Relaxed crystal structures

NaSnF (P4/mmm), relaxed in r2SCAN+rVV10:
{"group": "P4/mmm", "cell": {"a": 3.057, "c": 6.311}, "sites": [["Sn", "1a", 0, 0, 0], ["F", "1b", 0, 0, 0.5], ["Na", "1d", 0.5, 0.5, 0.5]]}

Ba3Sn4F2 (I4/mmm), relaxed in r2SCAN+rVV10:
{"group": "I4/mmm", "cell": {"a": 4.396, "c": 29.446}, "sites": [["Ba", "2a", 0, 0, 0], ["Ba", "4e", 0, 0, 0.3001], ["Sn", "8g", 0, 0.5, 0.0995], ["F", "4d", 0, 0.5, 0.25]]}

K2PtSn2 (Cmmm), relaxed in r2SCAN+rVV10:
{"group": "Cmmm", "cell": {"a": 5.816, "b": 11.417, "c": 4.529}, "sites": [["K", "4i", 0, 0.3553, 0], ["Pt", "2a", 0, 0, 0], ["Sn", "4j", 0, 0.1278, 0.5]]}

K2PtSb2 (Cmcm), relaxed in r2SCAN+rVV10:
{"group": "Cmcm", "cell": {"a": 5.966, "b": 18.432, "c": 6.209}, "sites": [["K", "4c", 0, 0.7084, 0.25], ["K", "4c", 0, 0.4466, 0.25], ["Pt", "4c", 0, 1.0014, 0.25], ["Sb", "8f", 0, 0.119, 0.0011]]}

Na2PdSn3 (P4/mmm), relaxed in r2SCAN+rVV10:
{"group": "P4/mmm", "cell": {"a": 3.198, "c": 13.482}, "sites": [["Pd", "1c", 0.5, 0.5, 0], ["Sn", "2g", 0, 0, 0.1286], ["Na", "2h", 0.5, 0.5, 0.3152], ["Sn", "1b", 0, 0, 0.5]]}

Na2MgHgSn2 (P4/mmm), relaxed in r2SCAN+rVV10:
{"group": "P4/mmm", "cell": {"a": 3.255, "c": 13.667}, "sites": [["Mg", "1c", 0.5, 0.5, 0], ["Sn", "2g", 0, 0, 0.1561], ["Na", "2h", 0.5, 0.5, 0.3333], ["Hg", "1b", 0, 0, 0.5]]}

Cs2PtSn2 (Cmmm), relaxed in r2SCAN+rVV10:
{"group": "Cmmm", "cell": {"a": 6.448, "b": 13.196, "c": 4.557}, "sites": [["Cs", "4i", 0, 0.3493, 0], ["Pt", "2a", 0, 0, 0], ["Sn", "4j", 0, 0.1067, 0.5]]}
